Relaxed structures: P63/mcm Sc5Ge3(10-10) on Fddd TiGe2(111)

1 cell of Sc5Ge3(10-10) on 2 of TiGe2(111), with [0001] along [01-1]; the film is strained by +4.2% and −0.2% in the plane and −0.5% along its normal. The learned potential PET-MAD placed the film on the substrate, for up to three pairs of terminations. DFT then relaxed up to 6 Å on each side of the interface, with the rest of the substrate held and the rest of the film rigid, and the same atoms of each slab alone.

The interface (36 Ge, 20 Sc and 12 Ti atoms), relaxed in r2SCAN+rVV10:
68
Lattice="-3.7083 4.8769 0 -6.2376 -4.8769 0 0 0 38.4" pbc="T T F"
Ge -4.941 -2.243 7.343
Ge -3.676 2.634 7.343
Ge -7.214 0.472 7.984
Ge -2.241 0.472 7.984
Ti -7.366 -2.051 8.408
Ti -6.101 2.826 8.408
Ti -9.817 -0.048 9.295
Ti -4.844 -0.048 9.295
Ge -4.853 -2.67 9.792
Ge -3.588 2.206 9.792
Ge -7.369 -0.67 10.596
Ge -2.396 -0.67 10.596
Ge -7.345 -3.287 10.946
Ge -6.08 1.59 10.946
Ge -4.886 -1.316 11.959
Ge -3.622 3.561 11.959
Ti -8.604 0.946 12.242
Ti -3.632 0.946 12.242
Ti -7.394 -1.969 13.205
Ti -6.136 2.907 13.211
Ge -1.223 0.325 13.546
Ge -6.167 0.33 13.652
Ge -3.784 2.149 14.497
Ge -4.947 -2.659 14.563
Ge -8.691 -0.385 14.83
Ge -3.693 -0.467 14.958
Ge -7.4 -3.235 15.809
Ti -4.947 3.892 15.926
Ti -6.253 -0.967 16.126
Ge -6.24 1.683 16.176
Ti -3.795 0.821 17.143
Ti -8.665 0.858 17.209
Ge -2.791 3.199 17.247
Ge -1.23 0.432 18.075
Ge -4.526 -1.567 18.227
Ge -6.223 0.431 18.505
Sc -5.625 2.943 19.09
Sc -7.017 -1.968 19.246
Ge -9.464 -0.328 19.624
Ge -3.037 1.51 19.567
Sc -4.618 -0.136 20.828
Sc -7.907 1.309 20.819
Sc -1.308 0.534 21.586
Sc -3.09 3.002 21.79
Ge -5.942 2.738 21.92
Ge -6.491 -1.699 21.978
Ge -9.081 0.373 23.422
Ge -3.441 0.759 23.422
Sc -6.261 0.525 23.784
Sc -4.37 -1.883 23.85
Sc -7.678 -2.548 24.471
Sc -4.792 3.608 24.471
Ge -5.978 -1.177 26.106
Sc -8.776 0.472 26.108
Sc -3.691 0.587 26.108
Ge -6.5 2.243 26.107
Sc -7.657 -2.534 27.738
Sc -4.814 3.596 27.736
Sc -4.383 -1.908 28.375
Sc -6.237 0.53 28.398
Ge -9.062 0.273 28.758
Ge -3.407 0.785 28.757
Ge -6.524 -1.654 30.406
Ge -5.944 2.71 30.409
Sc -1.263 0.529 30.563
Sc -3.12 2.964 30.551
Sc -4.473 -0.05 31.113
Sc -7.995 1.111 31.11

The strained slab of P63/mcm Sc5Ge3(10-10) alone (12 Ge and 20 Sc atoms), relaxed in r2SCAN+rVV10:
32
Lattice="-3.7083 4.8769 0 -6.2376 -4.8769 0 0 0 25.6" pbc="T T F"
Sc -5.263 2.961 6.849
Sc -7.249 -1.956 6.85
Ge -9.524 -0.151 6.978
Ge -2.988 1.155 6.979
Sc -4.575 -0.084 8.616
Sc -7.935 1.087 8.614
Sc -1.282 0.503 9.129
Sc -3.138 2.94 9.255
Ge -6.55 -1.66 9.502
Ge -5.963 2.666 9.502
Ge -9.096 0.27 11.042
Ge -3.415 0.735 11.042
Sc -6.255 0.504 11.443
Sc -4.403 -1.936 11.455
Sc -7.699 -2.576 12.075
Sc -4.812 3.58 12.074
Ge -5.998 -1.204 13.71
Sc -8.797 0.445 13.711
Sc -3.711 0.56 13.712
Ge -6.52 2.215 13.711
Sc -7.677 -2.561 15.342
Sc -4.834 3.569 15.34
Sc -4.403 -1.936 15.979
Sc -6.258 0.503 16.001
Ge -9.082 0.245 16.362
Ge -3.427 0.757 16.361
Ge -6.544 -1.681 18.009
Ge -5.964 2.682 18.012
Sc -1.283 0.501 18.167
Sc -3.141 2.937 18.154
Sc -4.494 -0.078 18.716
Sc -8.015 1.084 18.714

The interface (36 Ge, 20 Sc and 12 Ti atoms), relaxed in r2SCAN+rVV10:
68
Lattice="-3.7083 4.8769 0 -6.2376 -4.8769 0 0 0 38.4" pbc="T T F"
Ge -4.941 -2.243 7.123
Ge -3.676 2.634 7.123
Ge -7.214 0.472 7.764
Ge -2.241 0.472 7.764
Ti -7.366 -2.051 8.188
Ti -6.101 2.826 8.188
Ti -9.817 -0.048 9.075
Ti -4.844 -0.048 9.075
Ge -4.853 -2.67 9.572
Ge -3.588 2.206 9.572
Ge -7.369 -0.67 10.376
Ge -2.396 -0.67 10.376
Ge -7.345 -3.287 10.726
Ge -6.08 1.59 10.726
Ge -4.886 -1.316 11.739
Ge -3.622 3.561 11.739
Ti -8.604 0.946 12.022
Ti -3.632 0.946 12.022
Ti -7.38 -1.953 13.011
Ti -6.174 2.896 13.037
Ge -1.211 0.271 13.242
Ge -6.169 0.315 13.373
Ge -3.814 2.235 14.263
Ge -4.912 -2.664 14.361
Ge -8.731 -0.332 14.748
Ge -3.713 -0.436 14.803
Ge -1.52 1.683 15.211
Ge -6.112 1.617 15.738
Ti -6.303 -1.062 15.809
Ti -1.221 -0.92 15.816
Ti -3.486 0.956 17.081
Ge -2.702 3.458 17.199
Ge -6.988 -3.452 17.412
Ti -8.168 1.009 17.407
Ge -2.732 -1.755 17.819
Ge -5.631 -0.13 18.004
Sc -0.766 -0.531 19.248
Sc -7.335 -1.637 19.371
Sc -4.083 -1.029 20.054
Sc -5.926 1.45 20.073
Ge -5.027 -3.777 20.265
Ge -3.11 1.655 20.328
Ge -1.923 -1.271 21.842
Ge -6.239 -0.787 21.858
Sc -7.189 -3.49 22.181
Sc -9.06 -1.066 22.202
Sc -3.911 -2.87 22.841
Sc -4.232 0.761 22.863
Ge -5.6 -4.211 24.511
Sc -1.639 -1.105 24.512
Sc -6.499 -0.99 24.512
Ge -2.548 2.123 24.51
Sc -3.891 -2.846 26.147
Sc -4.248 0.75 26.148
Sc -7.191 -3.486 26.76
Sc -9.046 -1.047 26.784
Ge -1.917 -1.286 27.179
Ge -6.224 -0.809 27.182
Ge -5.05 -3.748 28.683
Ge -3.091 1.651 28.678
Sc -4.071 -1.048 29.038
Sc -5.927 1.392 28.991
Sc -7.348 -1.678 29.645
Sc -0.796 -0.417 29.644
Ge -2.382 -1.704 31.24
Ge -5.757 -0.396 31.238
Sc -4.492 -3.362 31.334
Sc -3.667 1.289 31.333

The strained slab of P63/mcm Sc5Ge3(10-10) alone (12 Ge and 20 Sc atoms), relaxed in r2SCAN+rVV10:
32
Lattice="-3.7083 4.8769 0 -6.2376 -4.8769 0 0 0 25.6" pbc="T T F"
Sc -7.288 -1.605 6.864
Sc -0.906 -0.478 6.863
Sc -4.092 -1.084 7.401
Sc -5.913 1.38 7.399
Ge -5.06 -3.797 7.552
Ge -3.07 1.631 7.553
Ge -1.942 -1.322 9.245
Ge -6.226 -0.795 9.246
Sc -7.185 -3.498 9.594
Sc -9.059 -1.075 9.577
Sc -3.912 -2.902 10.223
Sc -4.22 0.741 10.221
Ge -5.602 -4.237 11.893
Sc -1.641 -1.131 11.893
Sc -6.501 -1.015 11.894
Ge -2.55 2.098 11.892
Sc -3.893 -2.872 13.528
Sc -4.25 0.725 13.529
Sc -7.193 -3.512 14.141
Sc -9.048 -1.073 14.165
Ge -1.919 -1.312 14.561
Ge -6.225 -0.835 14.563
Ge -5.051 -3.773 16.064
Ge -3.092 1.626 16.06
Sc -4.073 -1.073 16.419
Sc -5.929 1.366 16.372
Sc -7.349 -1.704 17.027
Sc -0.797 -0.443 17.025
Ge -2.384 -1.73 18.622
Ge -5.759 -0.422 18.619
Sc -4.494 -3.388 18.716
Sc -3.669 1.263 18.715

The interface (36 Ge, 20 Sc and 12 Ti atoms), relaxed in r2SCAN+rVV10:
68
Lattice="-3.7083 4.8769 0 -6.2376 -4.8769 0 0 0 38.4" pbc="T T F"
Ge -4.941 -2.243 7.007
Ge -3.676 2.634 7.007
Ge -7.214 0.472 7.648
Ge -2.241 0.472 7.648
Ti -7.366 -2.051 8.072
Ti -6.101 2.826 8.072
Ti -9.817 -0.048 8.96
Ti -4.844 -0.048 8.96
Ge -4.853 -2.67 9.456
Ge -3.588 2.206 9.456
Ge -7.369 -0.67 10.26
Ge -2.396 -0.67 10.26
Ge -7.345 -3.287 10.61
Ge -6.08 1.59 10.61
Ge -4.886 -1.316 11.623
Ge -3.622 3.561 11.623
Ti -8.604 0.946 11.906
Ti -3.632 0.946 11.906
Ti -7.393 -1.966 12.877
Ti -6.125 2.897 12.894
Ge -6.196 0.344 13.289
Ge -1.193 0.345 13.275
Ge -4.989 -2.699 14.165
Ge -3.729 2.182 14.174
Ge -3.7 -0.428 14.498
Ge -8.661 -0.42 14.57
Ge -7.496 -3.208 15.693
Ti -6.14 -0.976 15.69
Ti -4.995 3.863 15.67
Ge -6.161 1.584 15.783
Ti -3.645 0.854 16.737
Ti -5.098 -3.889 16.761
Ge -3.949 -1.613 17.188
Ge -2.953 3.222 17.306
Ge -7.065 -0.534 18.037
Ge -1.132 0.182 17.957
Ge -4.364 -2.787 19.34
Ge -3.835 1.826 19.338
Sc -7.209 -2.724 19.724
Sc -9.141 -0.354 19.897
Sc -2.506 -0.888 20.069
Sc -5.859 0.343 20.316
Sc -4.72 -2.694 21.948
Ge -7.49 -1.08 22.032
Ge -0.831 0.408 21.999
Sc -3.54 2.021 21.963
Sc -2.465 -1.005 23.595
Sc -5.831 0.303 23.642
Sc -9.127 -0.343 24.232
Sc -7.275 -2.782 24.258
Ge -4.453 -2.535 24.674
Ge -3.854 1.854 24.675
Ge -6.973 -0.586 26.093
Ge -1.333 -0.097 26.093
Sc -4.156 -0.341 26.512
Sc -6.011 2.097 26.531
Sc -5.607 -3.433 27.141
Sc -2.699 2.752 27.14
Ge -3.949 -2.097 28.774
Sc -6.683 -0.399 28.774
Sc -1.626 -0.282 28.774
Ge -4.362 1.413 28.771
Sc -5.637 -3.462 30.569
Sc -2.678 2.783 30.559
Sc -6.008 2.093 30.941
Sc -4.152 -0.342 30.967
Ge -6.868 -0.477 31.438
Ge -1.437 -0.214 31.436

The strained slab of P63/mcm Sc5Ge3(10-10) alone (12 Ge and 20 Sc atoms), relaxed in r2SCAN+rVV10:
32
Lattice="-3.7083 4.8769 0 -6.2376 -4.8769 0 0 0 25.6" pbc="T T F"
Ge -4.694 -2.497 6.733
Ge -3.858 2.108 6.735
Sc -7.367 -2.799 7.224
Sc -9.094 -0.265 7.26
Sc -2.408 -1.176 7.636
Sc -5.684 0.172 7.624
Sc -4.74 -2.717 9.399
Ge -7.493 -1.036 9.412
Ge -0.826 0.34 9.411
Sc -3.602 2.051 9.399
Sc -2.505 -0.956 11.032
Sc -5.859 0.322 11.029
Sc -9.142 -0.338 11.649
Sc -7.289 -2.777 11.675
Ge -4.467 -2.53 12.091
Ge -3.869 1.859 12.092
Ge -6.987 -0.581 13.509
Ge -1.347 -0.092 13.51
Sc -4.17 -0.336 13.928
Sc -6.025 2.102 13.948
Sc -5.621 -3.428 14.558
Sc -2.713 2.757 14.557
Ge -3.964 -2.092 16.191
Sc -6.697 -0.394 16.191
Sc -1.641 -0.277 16.191
Ge -4.377 1.418 16.188
Sc -5.652 -3.457 17.986
Sc -2.693 2.788 17.975
Sc -4.166 -0.337 18.384
Sc -6.023 2.098 18.357
Ge -6.882 -0.472 18.855
Ge -1.452 -0.209 18.852
